Relaxed structures: P-6m2 WC(11-20) on F-43m GaN(110)

5 cells of WC(11-20) on 5 of GaN(110), with [1-10-2] along [1-11]; the film is strained by +3.9% and −3.5% in the plane and −0.1% along its normal. The learned potential PET-MAD placed the film on the substrate, for up to three pairs of terminations. DFT then relaxed up to 6 Å on each side of the interface, with the rest of the substrate held and the rest of the film rigid, and the same atoms of each slab alone.

The interface (40 C, 60 Ga, 60 N and 40 W atoms), relaxed in r2SCAN+rVV10:
200
Lattice="-6.359 4.4965 0 -3.1795 -8.993 0 0 0 43.2" pbc="T T F"
N -6.356 -5.631 6.853
N -3.177 -5.631 6.853
N -6.356 -1.135 6.853
N -3.177 -1.135 6.853
N -6.356 3.362 6.853
Ga -4.767 -6.527 7.081
Ga -7.947 -2.031 7.081
Ga -4.767 -2.031 7.081
Ga -1.588 -2.031 7.081
Ga -4.767 2.466 7.081
Ga -3.178 -8.978 8.41
Ga -6.357 -4.481 8.41
Ga -3.178 -4.481 8.41
Ga -6.357 0.015 8.41
Ga -3.178 0.015 8.41
N -7.947 -3.381 8.45
N -4.768 -3.381 8.45
N -1.588 -3.381 8.45
N -4.768 1.116 8.45
N -1.588 1.116 8.45
N -6.358 -5.611 10.035
N -3.179 -5.611 10.035
N -6.358 -1.115 10.035
N -3.179 -1.115 10.035
N -6.358 3.382 10.035
Ga -4.768 -6.735 10.062
Ga -7.948 -2.239 10.062
Ga -4.768 -2.239 10.062
Ga -1.589 -2.239 10.062
Ga -4.768 2.258 10.062
Ga -6.359 -4.497 11.628
Ga -3.18 -4.497 11.628
N -7.949 -3.372 11.628
N -4.769 -3.372 11.628
N -1.59 -3.372 11.628
Ga -6.359 0 11.628
Ga -3.18 0 11.628
Ga 0 0 11.628
N -4.769 1.124 11.628
N -1.59 1.124 11.628
Ga -4.769 -6.745 13.218
N -6.359 -5.621 13.218
N -3.18 -5.621 13.218
Ga -7.949 -2.248 13.218
Ga -4.769 -2.248 13.218
Ga -1.59 -2.248 13.218
N -6.359 -1.124 13.218
N -3.18 -1.124 13.218
Ga -4.769 2.248 13.218
N -6.359 3.372 13.218
Ga -6.359 -4.497 14.808
Ga -3.18 -4.497 14.808
N -7.949 -3.372 14.808
N -4.769 -3.372 14.808
N -1.59 -3.372 14.808
Ga -6.359 0 14.808
Ga -3.18 0 14.808
Ga 0 0 14.808
N -4.769 1.124 14.808
N -1.59 1.124 14.808
Ga -4.769 -6.745 16.397
N -6.359 -5.621 16.397
N -3.18 -5.621 16.397
Ga -7.949 -2.248 16.397
Ga -4.769 -2.248 16.397
Ga -1.59 -2.248 16.397
N -6.359 -1.124 16.397
N -3.18 -1.124 16.397
Ga -4.769 2.248 16.397
N -6.359 3.372 16.397
Ga -6.359 -4.497 17.987
Ga -3.18 -4.497 17.987
N -7.949 -3.372 17.987
N -4.769 -3.372 17.987
N -1.59 -3.372 17.987
Ga -6.359 0 17.987
Ga -3.18 0 17.987
Ga 0 0 17.987
N -4.769 1.124 17.987
N -1.59 1.124 17.987
Ga -1.592 -2.242 19.546
N -6.356 3.368 19.55
Ga -4.772 -6.734 19.557
N -6.362 -5.611 19.605
N -3.184 -5.631 19.558
Ga -4.775 -2.251 19.582
Ga -7.944 -2.25 19.594
N -6.358 -1.121 19.59
N -3.184 -1.127 19.561
Ga -4.77 2.247 19.589
Ga -9.521 -4.493 21.116
Ga -3.198 -4.499 21.141
N -1.616 -3.397 21.077
Ga -3.18 0.017 21.126
N -1.583 1.113 21.127
Ga -6.351 -4.484 21.22
N -7.939 -3.369 21.204
N -4.775 -3.344 21.186
Ga -6.384 0.001 21.191
N -4.769 1.115 21.188
N -6.364 3.222 22.579
Ga -4.776 -6.726 22.671
N -3.19 -5.675 22.681
Ga -1.686 -2.293 22.652
N -3.178 -1.048 22.715
N -6.345 -5.616 22.846
Ga -7.96 -2.263 22.839
Ga -4.78 -2.156 22.777
N -6.399 -1.067 22.844
Ga -4.705 2.202 22.806
N -4.712 -3.307 24.244
N -1.762 -3.32 24.194
N -1.523 1.038 24.227
Ga -6.416 4.149 24.159
Ga -3.185 -4.56 24.271
N -8.031 -3.518 24.372
Ga -3.137 -0.15 24.424
Ga -6.532 0.218 24.386
Ga -6.268 -4.438 24.486
N -4.767 1.285 24.566
C -4.294 -7.213 25.287
W -8.815 -3.703 26.247
W -4.118 -2.905 26.247
W -5.358 2.546 26.319
C -5.502 -4.595 26.395
C -0.696 -0.779 26.413
W -4.734 -0.16 26.383
W -3.703 -5.827 26.506
C -5.894 -1.786 26.476
C -6.588 0.889 26.501
W -2.067 0.33 27.641
C -2.91 -4.061 27.714
W -1.5 -2.397 27.682
C -3.478 -1.339 27.703
C -4.112 1.375 27.726
W -6.004 -5.974 27.846
C -7.95 -4.946 27.782
W -6.552 -3.291 27.77
C -8.568 -2.253 27.776
W -7.221 -0.604 27.77
C -4.787 -7.208 29.188
W -3.426 -5.544 29.243
C -5.428 -4.488 29.249
W -9.137 -3.751 29.225
W -4.032 -2.845 29.192
C -6.043 -1.785 29.22
C -0.995 -0.889 29.166
W -4.671 -0.142 29.191
C -6.713 0.912 29.199
W -5.323 2.547 29.208
W -1.51 -2.39 30.639
C -3.517 -1.339 30.645
W -2.142 0.303 30.638
W -5.964 -6 30.672
C -7.981 -4.94 30.663
C -2.879 -4.031 30.662
W -6.591 -3.293 30.666
C -8.602 -2.241 30.667
W -7.227 -0.596 30.655
C -4.148 1.349 30.659
C -4.799 -7.186 32.107
W -3.417 -5.544 32.108
C -5.435 -4.488 32.107
W -9.14 -3.745 32.108
W -4.053 -2.846 32.108
C -6.071 -1.79 32.107
C -0.984 -0.891 32.107
W -4.689 -0.148 32.108
C -6.707 0.908 32.107
W -5.325 2.55 32.108
W -5.95 -5.989 33.553
C -7.976 -4.942 33.55
C -2.889 -4.043 33.55
W -6.585 -3.291 33.553
W -1.498 -2.391 33.553
C -8.612 -2.244 33.55
C -3.525 -1.345 33.55
W -7.221 -0.593 33.553
W -2.134 0.307 33.553
C -4.161 1.353 33.55
C -4.791 -7.167 35.014
C -5.427 -4.469 35.014
C -6.063 -1.771 35.014
C -0.976 -0.871 35.014
C -6.699 0.927 35.014
W -3.405 -5.546 35.051
W -9.128 -3.748 35.051
W -4.041 -2.848 35.051
W -4.677 -0.15 35.051
W -5.313 2.547 35.051
W -6.072 -5.986 36.344
C -7.843 -4.93 36.311
C -2.756 -4.031 36.311
W -6.708 -3.288 36.344
W -1.621 -2.388 36.344
C -8.479 -2.232 36.311
C -3.392 -1.333 36.311
W -7.344 -0.59 36.344
W -2.257 0.31 36.344
C -4.028 1.365 36.311

The strained slab of P-6m2 WC(11-20) alone (40 C and 40 W atoms), relaxed in r2SCAN+rVV10:
80
Lattice="-6.359 4.4965 0 -3.1795 -8.993 0 0 0 23.04" pbc="T T F"
W -3.513 -5.511 6.545
W -9.236 -3.713 6.545
W -4.149 -2.813 6.545
W -4.785 -0.116 6.545
W -5.421 2.582 6.545
C -4.644 -7.178 6.595
C -5.28 -4.48 6.595
C -5.916 -1.782 6.595
C -0.829 -0.883 6.595
C -6.552 0.916 6.595
W -5.942 -5.988 7.884
C -7.95 -4.914 7.892
C -2.863 -4.014 7.892
W -6.578 -3.29 7.884
W -1.491 -2.391 7.884
C -8.586 -2.216 7.892
C -3.499 -1.317 7.892
W -7.214 -0.592 7.884
W -2.127 0.307 7.884
C -4.135 1.381 7.892
W -3.403 -5.529 9.35
W -9.126 -3.731 9.35
W -5.311 2.564 9.35
C -4.784 -7.184 9.35
C -5.42 -4.486 9.35
W -4.039 -2.831 9.35
C -6.056 -1.788 9.35
C -0.969 -0.889 9.35
W -4.675 -0.133 9.35
C -6.692 0.91 9.35
W -5.952 -5.985 10.796
C -7.962 -4.93 10.806
C -2.875 -4.031 10.806
W -6.588 -3.287 10.796
W -1.501 -2.388 10.796
C -8.598 -2.232 10.806
C -3.511 -1.333 10.806
W -7.224 -0.589 10.796
W -2.137 0.31 10.796
C -4.146 1.365 10.806
C -4.788 -7.178 12.251
W -3.407 -5.536 12.253
C -5.424 -4.48 12.251
W -9.13 -3.737 12.253
W -4.043 -2.838 12.253
C -6.06 -1.782 12.251
C -0.973 -0.883 12.251
W -4.678 -0.14 12.253
C -6.696 0.916 12.251
W -5.314 2.558 12.253
W -5.939 -5.981 13.698
C -7.966 -4.934 13.694
C -2.878 -4.035 13.694
W -6.575 -3.283 13.698
W -1.488 -2.383 13.698
C -8.602 -2.236 13.694
C -3.514 -1.337 13.694
W -7.211 -0.585 13.698
W -2.124 0.314 13.698
C -4.15 1.361 13.694
C -4.78 -7.159 15.158
W -3.394 -5.538 15.195
C -5.416 -4.461 15.158
W -9.118 -3.74 15.195
W -4.03 -2.841 15.195
C -6.052 -1.763 15.158
C -0.965 -0.863 15.158
W -4.666 -0.143 15.195
C -6.688 0.935 15.158
W -5.302 2.555 15.195
W -6.062 -5.978 16.489
C -7.833 -4.922 16.455
C -2.745 -4.023 16.455
W -6.698 -3.28 16.489
W -1.611 -2.38 16.489
C -8.469 -2.224 16.455
C -3.381 -1.325 16.455
W -7.334 -0.582 16.489
W -2.247 0.318 16.489
C -4.017 1.373 16.455
